Relaxed structures: Fm-3m ScN(100) on P-3m1 PtS2(0001)

8 cells of ScN(100) on 7 of PtS2(0001), with [01-1] along [1-100]; the film is strained by −2.3% and −3.3% in the plane and +1.5% along its normal. The learned potential PET-MAD placed the film on the substrate, for up to three pairs of terminations. DFT then relaxed up to 6 Å on each side of the interface, with the rest of the substrate held and the rest of the film rigid, and the same atoms of each slab alone.

The interface (80 N, 35 Pt, 70 S and 80 Sc atoms), relaxed in r2SCAN+rVV10:
265
Lattice="0 6.1594 0 -12.4464 -3.0797 0 0 0 60.48" pbc="T T F"
S -10.672 -2.06 7.266
S -8.894 1.02 7.266
S -5.338 1.02 7.266
S -1.782 1.02 7.266
S -7.116 4.1 7.266
S -3.56 4.1 7.266
S -0.004 4.1 7.266
Pt -10.672 -0.008 8.503
Pt -7.116 -0.008 8.503
Pt -3.56 -0.008 8.503
Pt -8.894 3.072 8.503
Pt -5.338 3.072 8.503
Pt -1.782 3.072 8.503
Pt -0.004 6.152 8.503
S -8.895 -1.031 9.716
S -5.338 -1.031 9.716
S -10.672 2.048 9.716
S -7.116 2.048 9.716
S -3.56 2.048 9.716
S -0.004 2.048 9.716
S -1.782 5.128 9.716
S -10.668 -2.053 12.35
S -8.89 1.027 12.35
S -5.334 1.027 12.35
S -1.778 1.027 12.35
S -7.112 4.106 12.35
S -3.556 4.106 12.35
S 0 4.106 12.35
Pt -10.668 0 13.575
Pt -7.112 0 13.575
Pt -3.556 0 13.575
Pt 0 0 13.575
Pt -8.89 3.08 13.575
Pt -5.334 3.08 13.575
Pt -1.778 3.08 13.575
S -8.89 -1.027 14.8
S -5.334 -1.027 14.8
S -10.668 2.053 14.8
S -7.112 2.053 14.8
S -3.556 2.053 14.8
S 0 2.053 14.8
S -1.778 5.133 14.8
S -10.668 -2.053 17.443
S -8.89 1.027 17.443
S -5.334 1.027 17.443
S -1.778 1.027 17.443
S -7.112 4.106 17.443
S -3.556 4.106 17.443
S 0 4.106 17.443
Pt -10.668 0 18.668
Pt -7.112 0 18.668
Pt -3.556 0 18.668
Pt 0 0 18.668
Pt -8.89 3.08 18.668
Pt -5.334 3.08 18.668
Pt -1.778 3.08 18.668
S -8.89 -1.027 19.893
S -5.334 -1.027 19.893
S -10.668 2.053 19.893
S -7.112 2.053 19.893
S -3.556 2.053 19.893
S 0 2.053 19.893
S -1.778 5.133 19.893
S -10.668 -2.053 22.537
S -8.89 1.027 22.537
S -5.334 1.027 22.537
S -1.778 1.027 22.537
S -7.112 4.106 22.537
S -3.556 4.106 22.537
S 0 4.106 22.537
Pt -10.668 0 23.762
Pt -7.112 0 23.762
Pt -3.556 0 23.762
Pt 0 0 23.762
Pt -8.89 3.08 23.762
Pt -5.334 3.08 23.762
Pt -1.778 3.08 23.762
S -8.89 -1.027 24.987
S -5.334 -1.027 24.987
S -10.668 2.053 24.987
S -7.112 2.053 24.987
S -3.556 2.053 24.987
S 0 2.053 24.987
S -1.778 5.133 24.987
S -10.667 -2.056 27.63
S -5.334 1.047 27.608
S -1.773 1.033 27.618
S -12.442 1.056 27.615
S -8.889 1.057 27.617
S -7.115 4.11 27.62
S -3.552 4.125 27.608
Pt -10.666 0.018 28.829
Pt -7.107 0.018 28.828
Pt -3.554 0.019 28.836
Pt -5.331 3.099 28.837
Pt -1.777 3.099 28.828
Pt -12.444 -3.06 28.861
Pt -8.887 3.099 28.863
S -12.434 -0.997 30.069
S -8.895 -0.996 30.069
S -5.357 -1.012 30.067
S -10.667 2.038 30.094
S -7.072 2.046 30.084
S -3.525 2.065 30.068
S -1.812 5.128 30.082
Sc -5.968 -0.966 32.849
Sc -2.876 2.114 32.849
N -10.645 -2.498 32.918
Sc -12.204 -0.964 32.858
Sc -9.087 -0.964 32.858
N -10.645 0.57 32.93
N -7.537 0.573 32.921
N -4.423 0.578 32.91
N -1.308 0.581 32.912
Sc -12.192 2.114 32.872
Sc -9.096 2.115 32.874
Sc -5.992 2.113 32.852
N -7.535 3.66 32.912
N -4.421 3.658 32.909
N -1.306 3.653 32.92
Sc -2.851 5.192 32.852
Sc -10.645 -2.499 35.117
N -12.202 -0.964 35.133
N -9.088 -0.964 35.134
N -5.975 -0.963 35.123
Sc -10.645 0.573 35.118
Sc -7.532 0.574 35.113
Sc -4.422 0.577 35.107
Sc -1.312 0.579 35.111
N -12.2 2.118 35.113
N -9.09 2.118 35.113
N -5.979 2.117 35.115
N -2.868 2.116 35.122
Sc -7.531 3.659 35.112
Sc -4.421 3.656 35.107
Sc -1.311 3.654 35.112
N -2.864 5.197 35.115
N -10.645 -2.503 37.405
Sc -12.202 -0.962 37.39
Sc -9.088 -0.962 37.39
Sc -5.975 -0.962 37.388
N -10.645 0.579 37.406
N -7.533 0.579 37.405
N -4.422 0.578 37.404
N -1.311 0.577 37.404
Sc -12.201 2.117 37.391
Sc -9.089 2.118 37.391
Sc -5.978 2.117 37.389
Sc -2.868 2.117 37.388
N -7.533 3.656 37.404
N -4.422 3.658 37.404
N -1.31 3.658 37.405
Sc -2.866 5.197 37.388
Sc -10.645 -2.502 39.669
N -12.201 -0.962 39.669
N -9.089 -0.962 39.669
N -5.978 -0.962 39.669
Sc -10.645 0.578 39.669
Sc -7.533 0.578 39.669
Sc -4.422 0.578 39.669
Sc -1.31 0.578 39.669
N -12.201 2.118 39.669
N -9.089 2.118 39.669
N -5.978 2.118 39.669
N -2.866 2.118 39.669
Sc -7.533 3.657 39.669
Sc -4.422 3.657 39.669
Sc -1.31 3.657 39.669
N -2.866 5.197 39.669
N -10.645 -2.502 41.954
Sc -12.201 -0.962 41.954
Sc -9.089 -0.962 41.954
Sc -5.978 -0.962 41.954
N -10.645 0.578 41.954
N -7.533 0.578 41.954
N -4.422 0.578 41.954
N -1.31 0.578 41.954
Sc -12.201 2.118 41.954
Sc -9.089 2.118 41.954
Sc -5.978 2.118 41.954
Sc -2.866 2.118 41.954
N -7.533 3.657 41.954
N -4.422 3.657 41.954
N -1.31 3.657 41.954
Sc -2.866 5.197 41.954
Sc -10.645 -2.502 44.24
N -12.201 -0.962 44.24
N -9.089 -0.962 44.24
N -5.978 -0.962 44.24
Sc -10.645 0.578 44.24
Sc -7.533 0.578 44.24
Sc -4.422 0.578 44.24
Sc -1.31 0.578 44.24
N -12.201 2.118 44.24
N -9.089 2.118 44.24
N -5.978 2.118 44.24
N -2.866 2.118 44.24
Sc -7.533 3.657 44.24
Sc -4.422 3.657 44.24
Sc -1.31 3.657 44.24
N -2.866 5.197 44.24
N -10.645 -2.502 46.525
Sc -12.201 -0.962 46.525
Sc -9.089 -0.962 46.525
Sc -5.978 -0.962 46.525
N -10.645 0.578 46.525
N -7.533 0.578 46.525
N -4.422 0.578 46.525
N -1.31 0.578 46.525
Sc -12.201 2.118 46.525
Sc -9.089 2.118 46.525
Sc -5.978 2.118 46.525
Sc -2.866 2.118 46.525
N -7.533 3.657 46.525
N -4.422 3.657 46.525
N -1.31 3.657 46.525
Sc -2.866 5.197 46.525
Sc -10.645 -2.502 48.811
N -12.201 -0.962 48.811
N -9.089 -0.962 48.811
N -5.978 -0.962 48.811
Sc -10.645 0.578 48.811
Sc -7.533 0.578 48.811
Sc -4.422 0.578 48.811
Sc -1.31 0.578 48.811
N -12.201 2.118 48.811
N -9.089 2.118 48.811
N -5.978 2.118 48.811
N -2.866 2.118 48.811
Sc -7.533 3.657 48.811
Sc -4.422 3.657 48.811
Sc -1.31 3.657 48.811
N -2.866 5.197 48.811
N -10.645 -2.503 51.067
Sc -12.199 -0.962 51.052
Sc -9.087 -0.962 51.052
Sc -5.976 -0.962 51.052
N -10.645 0.577 51.067
N -7.534 0.577 51.067
N -4.422 0.577 51.067
N -1.31 0.577 51.067
Sc -12.199 2.117 51.052
Sc -9.087 2.117 51.052
Sc -5.976 2.117 51.052
Sc -2.864 2.117 51.052
N -7.534 3.657 51.067
N -4.422 3.657 51.067
N -1.31 3.657 51.067
Sc -2.864 5.197 51.052
Sc -10.645 -2.504 53.262
N -12.2 -0.963 53.287
N -9.088 -0.963 53.287
N -5.977 -0.963 53.287
Sc -10.645 0.576 53.262
Sc -7.533 0.576 53.262
Sc -4.422 0.576 53.262
Sc -1.31 0.576 53.262
N -12.2 2.117 53.287
N -9.088 2.117 53.287
N -5.977 2.117 53.287
N -2.865 2.117 53.287
Sc -7.533 3.656 53.262
Sc -4.422 3.656 53.262
Sc -1.31 3.656 53.262
N -2.865 5.197 53.287

The strained slab of Fm-3m ScN(100) alone (80 N and 80 Sc atoms), relaxed in r2SCAN+rVV10:
160
Lattice="0 6.1594 0 -12.4464 -3.0797 0 0 0 33.6" pbc="T T F"
N -10.645 -2.494 6.581
Sc -12.201 -0.955 6.583
Sc -9.089 -0.955 6.583
Sc -5.978 -0.955 6.583
N -10.645 0.585 6.582
N -7.533 0.585 6.582
N -4.422 0.585 6.581
N -1.31 0.585 6.581
Sc -12.201 2.125 6.583
Sc -9.089 2.125 6.583
Sc -5.978 2.125 6.583
Sc -2.866 2.125 6.583
N -7.533 3.665 6.582
N -4.422 3.665 6.582
N -1.31 3.665 6.582
Sc -2.866 5.205 6.583
Sc -10.645 -2.495 8.807
N -12.201 -0.955 8.8
N -9.089 -0.955 8.8
N -5.978 -0.955 8.8
Sc -10.645 0.585 8.807
Sc -7.533 0.585 8.807
Sc -4.422 0.585 8.807
Sc -1.31 0.585 8.807
N -12.201 2.125 8.8
N -9.089 2.125 8.8
N -5.978 2.125 8.8
N -2.866 2.125 8.8
Sc -7.533 3.665 8.807
Sc -4.422 3.665 8.807
Sc -1.31 3.665 8.807
N -2.866 5.205 8.8
N -10.645 -2.494 11.082
Sc -12.201 -0.955 11.082
Sc -9.089 -0.955 11.082
Sc -5.978 -0.955 11.082
N -10.645 0.585 11.082
N -7.533 0.585 11.082
N -4.422 0.585 11.082
N -1.31 0.585 11.082
Sc -12.201 2.125 11.082
Sc -9.089 2.125 11.082
Sc -5.978 2.125 11.082
Sc -2.866 2.125 11.082
N -7.533 3.665 11.082
N -4.422 3.665 11.082
N -1.31 3.665 11.082
Sc -2.866 5.205 11.082
Sc -10.645 -2.495 13.351
N -12.201 -0.955 13.351
N -9.089 -0.955 13.351
N -5.978 -0.955 13.351
Sc -10.645 0.585 13.351
Sc -7.533 0.585 13.351
Sc -4.422 0.585 13.351
Sc -1.31 0.585 13.351
N -12.201 2.125 13.351
N -9.089 2.125 13.351
N -5.978 2.125 13.351
N -2.866 2.125 13.351
Sc -7.533 3.665 13.351
Sc -4.422 3.665 13.351
Sc -1.31 3.665 13.351
N -2.866 5.205 13.351
N -10.645 -2.495 15.637
Sc -12.201 -0.955 15.637
Sc -9.089 -0.955 15.637
Sc -5.978 -0.955 15.637
N -10.645 0.585 15.637
N -7.533 0.585 15.637
N -4.422 0.585 15.637
N -1.31 0.585 15.637
Sc -12.201 2.125 15.637
Sc -9.089 2.125 15.637
Sc -5.978 2.125 15.637
Sc -2.866 2.125 15.637
N -7.533 3.665 15.637
N -4.422 3.665 15.637
N -1.31 3.665 15.637
Sc -2.866 5.205 15.637
Sc -10.645 -2.495 17.922
N -12.201 -0.955 17.922
N -9.089 -0.955 17.922
N -5.978 -0.955 17.922
Sc -10.645 0.585 17.922
Sc -7.533 0.585 17.922
Sc -4.422 0.585 17.922
Sc -1.31 0.585 17.922
N -12.201 2.125 17.922
N -9.089 2.125 17.922
N -5.978 2.125 17.922
N -2.866 2.125 17.922
Sc -7.533 3.665 17.922
Sc -4.422 3.665 17.922
Sc -1.31 3.665 17.922
N -2.866 5.205 17.922
N -10.645 -2.495 20.208
Sc -12.201 -0.955 20.208
Sc -9.089 -0.955 20.208
Sc -5.978 -0.955 20.208
N -10.645 0.585 20.208
N -7.533 0.585 20.208
N -4.422 0.585 20.208
N -1.31 0.585 20.208
Sc -12.201 2.125 20.208
Sc -9.089 2.125 20.208
Sc -5.978 2.125 20.208
Sc -2.866 2.125 20.208
N -7.533 3.665 20.208
N -4.422 3.665 20.208
N -1.31 3.665 20.208
Sc -2.866 5.205 20.208
Sc -10.645 -2.495 22.493
N -12.201 -0.955 22.493
N -9.089 -0.955 22.493
N -5.978 -0.955 22.493
Sc -10.645 0.585 22.493
Sc -7.533 0.585 22.493
Sc -4.422 0.585 22.493
Sc -1.31 0.585 22.493
N -12.201 2.125 22.493
N -9.089 2.125 22.493
N -5.978 2.125 22.493
N -2.866 2.125 22.493
Sc -7.533 3.665 22.493
Sc -4.422 3.665 22.493
Sc -1.31 3.665 22.493
N -2.866 5.205 22.493
N -10.645 -2.495 24.749
Sc -12.199 -0.955 24.734
Sc -9.087 -0.955 24.734
Sc -5.976 -0.955 24.734
N -10.645 0.584 24.749
N -7.534 0.584 24.749
N -4.422 0.584 24.749
N -1.311 0.584 24.749
Sc -12.199 2.125 24.734
Sc -9.087 2.125 24.734
Sc -5.976 2.125 24.734
Sc -2.864 2.125 24.734
N -7.534 3.664 24.749
N -4.422 3.664 24.749
N -1.311 3.664 24.749
Sc -2.864 5.204 24.734
Sc -10.645 -2.496 26.944
Sc -10.645 0.583 26.944
Sc -7.533 0.583 26.944
Sc -4.422 0.583 26.944
Sc -1.31 0.583 26.944
Sc -7.533 3.663 26.944
Sc -4.422 3.663 26.944
Sc -1.31 3.663 26.944
N -12.2 -0.956 26.969
N -9.089 -0.956 26.969
N -5.977 -0.956 26.969
N -12.2 2.124 26.969
N -9.089 2.124 26.969
N -5.977 2.124 26.969
N -2.865 2.124 26.969
N -2.865 5.204 26.969
